Relaxed structures: P-3m1 Sm2O2S(0001) on Cmcm Ta3N5(001)

6 cells of Sm2O2S(0001) on 4 of Ta3N5(001), with [11-20] along [100]; the film is strained by +1.3% and −0.5% in the plane and −0.2% along its normal. The learned potential PET-MAD placed the film on the substrate, for up to three pairs of terminations. DFT then relaxed up to 6 Å on each side of the interface, with the rest of the substrate held and the rest of the film rigid, and the same atoms of each slab alone.

The interface (100 N, 36 O, 18 S, 36 Sm and 60 Ta atoms), relaxed in r2SCAN+rVV10:
250
Lattice="3.874 0 0 0 20.4808 0 0 0 57.6" pbc="T T F"
N 1.934 2.02 6.747
N 3.871 7.14 6.747
N 1.934 12.26 6.747
N 3.871 17.38 6.747
Ta 3.871 1.461 7.013
Ta 1.934 6.581 7.013
Ta 3.871 11.702 7.013
Ta 1.934 16.822 7.013
N 1.935 4.817 7.47
N 3.872 9.937 7.47
N 1.935 15.057 7.47
N 3.872 20.177 7.47
Ta 1.936 3.241 8.573
Ta 3.873 8.361 8.573
Ta 1.936 13.481 8.573
Ta 3.873 18.601 8.573
N 3.873 2.507 8.682
N 1.936 7.627 8.682
N 3.873 12.748 8.682
N 1.936 17.868 8.682
N 1.939 4.658 10.08
N 0.002 9.778 10.08
N 1.939 14.898 10.08
N 0.002 20.018 10.08
N 1.937 1.987 10.484
N 3.873 7.107 10.484
N 1.937 12.227 10.484
N 3.873 17.347 10.484
Ta 0.002 1.381 10.682
Ta 1.94 6.501 10.682
Ta 0.002 11.621 10.682
Ta 1.94 16.741 10.682
Ta 1.937 3.752 11.894
Ta 0 8.872 11.894
Ta 1.937 13.992 11.894
Ta 0 19.112 11.894
N 0 3.158 12.034
N 1.937 8.278 12.034
N 0 13.398 12.034
N 1.937 18.518 12.034
N 0 0.482 12.502
N 1.937 5.602 12.502
N 0 10.722 12.502
N 1.937 15.842 12.502
Ta 0 2.016 13.846
N 1.937 2.694 13.846
Ta 1.937 7.136 13.846
N 0 7.814 13.846
Ta 0 12.257 13.846
N 1.937 12.934 13.846
Ta 1.937 17.377 13.846
N 0 18.054 13.846
N 0 0.482 15.19
N 1.937 5.602 15.19
N 0 10.722 15.19
N 1.937 15.842 15.19
N 0 3.158 15.657
N 1.937 8.278 15.657
N 0 13.398 15.657
N 1.937 18.518 15.657
Ta 1.937 3.752 15.797
Ta 0 8.872 15.797
Ta 1.937 13.992 15.797
Ta 0 19.112 15.797
Ta 0 1.369 17.03
Ta 1.937 6.489 17.03
Ta 0 11.609 17.03
Ta 1.937 16.729 17.03
N 1.937 1.963 17.17
N 0 7.083 17.17
N 1.937 12.203 17.17
N 0 17.323 17.17
N 1.937 4.639 17.638
N 0 9.759 17.638
N 1.937 14.879 17.638
N 0 19.999 17.638
N 0 2.426 18.982
Ta 1.937 3.104 18.982
N 1.937 7.547 18.982
Ta 0 8.224 18.982
N 0 12.667 18.982
Ta 1.937 13.344 18.982
N 1.937 17.787 18.982
Ta 0 18.464 18.982
N 1.937 4.639 20.326
N 0 9.759 20.326
N 1.937 14.879 20.326
N 0 19.999 20.326
N 1.937 1.963 20.793
N 0 7.083 20.793
N 1.937 12.203 20.793
N 0 17.323 20.793
Ta 0 1.369 20.933
Ta 1.937 6.489 20.933
Ta 0 11.609 20.933
Ta 1.937 16.729 20.933
Ta 1.937 3.752 22.166
Ta 0 8.872 22.166
Ta 1.937 13.992 22.166
Ta 0 19.112 22.166
N 0 3.158 22.306
N 1.937 8.278 22.306
N 0 13.398 22.306
N 1.937 18.518 22.306
N 0 0.482 22.774
N 1.937 5.602 22.774
N 0 10.722 22.774
N 1.937 15.842 22.774
Ta 0 2.016 24.118
N 1.937 2.694 24.118
Ta 1.937 7.136 24.118
N 0 7.814 24.118
Ta 0 12.257 24.118
N 1.937 12.934 24.118
Ta 1.937 17.377 24.118
N 0 18.054 24.118
N 0 0.482 25.462
N 1.937 5.602 25.462
N 0 10.722 25.462
N 1.937 15.842 25.462
N 0 3.158 25.929
N 1.937 8.278 25.929
N 0 13.398 25.929
N 1.937 18.518 25.929
Ta 1.937 3.752 26.069
Ta 0 8.872 26.069
Ta 1.937 13.992 26.069
Ta 0 19.112 26.069
Ta 0.045 1.422 27.292
Ta 1.902 6.477 27.265
Ta 3.829 11.662 27.292
Ta 1.971 16.717 27.265
N 3.824 7.075 27.402
N 0.05 17.315 27.402
N 1.996 1.988 27.465
N 1.878 12.229 27.465
N 2.003 4.65 27.931
N 3.823 9.787 27.908
N 1.871 14.89 27.931
N 0.051 20.028 27.909
N 1.81 7.605 29.149
N 2.064 17.846 29.149
Ta 3.744 8.274 29.216
Ta 0.13 18.515 29.216
N 0.141 2.464 29.285
N 3.733 12.704 29.285
Ta 2.029 3.227 29.437
Ta 1.845 13.467 29.437
N 3.667 9.595 30.69
N 0.206 19.836 30.69
N 1.694 4.612 30.762
Ta 1.774 6.475 30.846
N 2.18 14.852 30.762
Ta 2.1 16.715 30.846
N 3.691 6.959 30.91
N 0.183 17.199 30.91
Ta 0.248 1.189 30.952
Ta 3.626 11.43 30.952
N 2.194 1.803 31.099
N 1.68 12.043 31.099
O 1.616 7.222 32.733
O 2.258 17.462 32.733
O 0.466 0.813 32.911
O 3.408 11.053 32.911
Sm 3.506 8.56 32.96
Sm 0.368 18.801 32.958
O 2.929 3.931 33.264
O 0.946 14.172 33.264
Sm 2.472 1.803 33.668
Sm 0.992 4.992 33.656
Sm 1.402 12.044 33.668
Sm 2.883 15.233 33.656
S 1.207 9.589 35.197
S 2.669 19.83 35.197
S 2.985 6.29 35.401
S 0.891 16.53 35.401
S 0.825 2.832 35.55
S 3.051 13.072 35.55
Sm 0.947 0.545 37.282
Sm 2.881 3.999 37.315
Sm 0.987 7.388 37.254
Sm 2.928 10.785 37.282
Sm 0.994 14.24 37.315
Sm 2.888 17.628 37.254
O 2.906 1.71 37.882
O 0.969 5.124 37.882
O 2.906 8.537 37.882
O 0.969 11.95 37.882
O 2.906 15.364 37.882
O 0.969 18.777 37.882
O 0.968 0.56 39.612
O 2.905 3.973 39.612
O 0.968 7.387 39.612
O 2.905 10.8 39.612
O 0.968 14.214 39.612
O 2.905 17.627 39.612
Sm 2.906 1.701 40.213
Sm 0.969 5.115 40.213
Sm 2.906 8.528 40.213
Sm 0.969 11.942 40.213
Sm 2.906 15.355 40.213
Sm 0.969 18.769 40.213
S 0.968 2.842 42.1
S 2.905 6.255 42.1
S 0.968 9.669 42.1
S 2.905 13.082 42.1
S 0.968 16.496 42.1
S 2.905 19.909 42.1
Sm 0.969 0.569 43.987
Sm 2.906 3.983 43.987
Sm 0.969 7.396 43.987
Sm 2.906 10.81 43.987
Sm 0.969 14.223 43.987
Sm 2.906 17.637 43.987
O 2.906 1.71 44.588
O 0.969 5.124 44.588
O 2.906 8.537 44.588
O 0.969 11.95 44.588
O 2.906 15.364 44.588
O 0.969 18.777 44.588
O 0.968 0.56 46.318
O 2.905 3.973 46.318
O 0.968 7.387 46.318
O 2.905 10.8 46.318
O 0.968 14.214 46.318
O 2.905 17.627 46.318
Sm 2.902 1.704 46.85
Sm 0.965 5.117 46.85
Sm 2.902 8.531 46.85
Sm 0.965 11.944 46.85
Sm 2.902 15.358 46.85
Sm 0.965 18.771 46.85
S 0.966 2.835 48.693
S 2.903 6.249 48.693
S 0.966 9.662 48.693
S 2.903 13.076 48.693
S 0.966 16.489 48.693
S 2.903 19.903 48.693
Sm 0.968 0.558 50.536
Sm 2.905 3.972 50.536
Sm 0.968 7.385 50.536
Sm 2.905 10.799 50.536
Sm 0.968 14.212 50.536
Sm 2.905 17.626 50.536
O 2.906 1.688 51.088
O 0.969 5.102 51.088
O 2.906 8.515 51.088
O 0.969 11.929 51.088
O 2.906 15.342 51.088
O 0.969 18.756 51.088

The strained slab of P-3m1 Sm2O2S(0001) alone (36 O, 18 S and 36 Sm atoms), relaxed in r2SCAN+rVV10:
90
Lattice="3.874 0 0 0 20.4808 0 0 0 32" pbc="T T F"
O 0.972 0.546 6.836
O 2.904 3.959 6.835
O 0.973 7.372 6.836
O 2.907 10.786 6.836
O 0.97 14.199 6.836
O 2.907 17.613 6.836
Sm 2.905 1.679 7.421
Sm 0.974 5.093 7.42
Sm 2.906 8.506 7.421
Sm 0.97 11.919 7.42
Sm 2.908 15.333 7.42
Sm 0.972 18.746 7.421
S 0.97 2.823 9.306
S 2.907 6.237 9.306
S 0.97 9.65 9.306
S 2.907 13.064 9.306
S 0.97 16.477 9.306
S 2.907 19.89 9.306
Sm 0.97 0.547 11.188
Sm 2.907 3.961 11.188
Sm 0.97 7.374 11.188
Sm 2.906 10.788 11.188
Sm 0.969 14.201 11.188
Sm 2.907 17.615 11.187
O 2.907 1.693 11.783
O 0.97 5.107 11.783
O 2.907 8.52 11.783
O 0.97 11.934 11.783
O 2.907 15.347 11.783
O 0.97 18.761 11.783
O 0.969 0.543 13.512
O 2.906 3.957 13.512
O 0.969 7.37 13.512
O 2.906 10.783 13.512
O 0.969 14.197 13.512
O 2.906 17.61 13.512
Sm 2.907 1.685 14.113
Sm 0.97 5.098 14.113
Sm 2.907 8.511 14.113
Sm 0.97 11.925 14.113
Sm 2.907 15.338 14.113
Sm 0.97 18.752 14.113
S 0.969 2.825 16.001
S 2.906 6.239 16.001
S 0.969 9.652 16.001
S 2.906 13.066 16.001
S 0.969 16.479 16.001
S 2.906 19.893 16.001
Sm 0.97 0.552 17.887
Sm 2.907 3.966 17.887
Sm 0.97 7.379 17.887
Sm 2.907 10.793 17.887
Sm 0.97 14.206 17.887
Sm 2.907 17.62 17.887
O 2.907 1.693 18.489
O 0.97 5.107 18.489
O 2.907 8.52 18.489
O 0.97 11.934 18.489
O 2.907 15.347 18.489
O 0.97 18.761 18.489
O 0.969 0.543 20.218
O 2.906 3.957 20.218
O 0.969 7.37 20.218
O 2.906 10.783 20.218
O 0.969 14.197 20.218
O 2.906 17.61 20.218
Sm 2.903 1.687 20.751
Sm 0.966 5.101 20.751
Sm 2.903 8.514 20.751
Sm 0.966 11.927 20.751
Sm 2.903 15.341 20.751
Sm 0.966 18.754 20.751
S 0.967 2.819 22.593
S 2.904 6.232 22.593
S 0.967 9.646 22.593
S 2.904 13.059 22.593
S 0.967 16.473 22.593
S 2.904 19.886 22.593
Sm 0.969 0.542 24.437
Sm 2.906 3.955 24.437
Sm 0.969 7.369 24.437
Sm 2.906 10.782 24.437
Sm 0.969 14.195 24.437
Sm 2.906 17.609 24.437
O 2.907 1.672 24.988
O 0.97 5.085 24.988
O 2.907 8.499 24.988
O 0.97 11.912 24.988
O 2.907 15.325 24.988
O 0.97 18.739 24.988
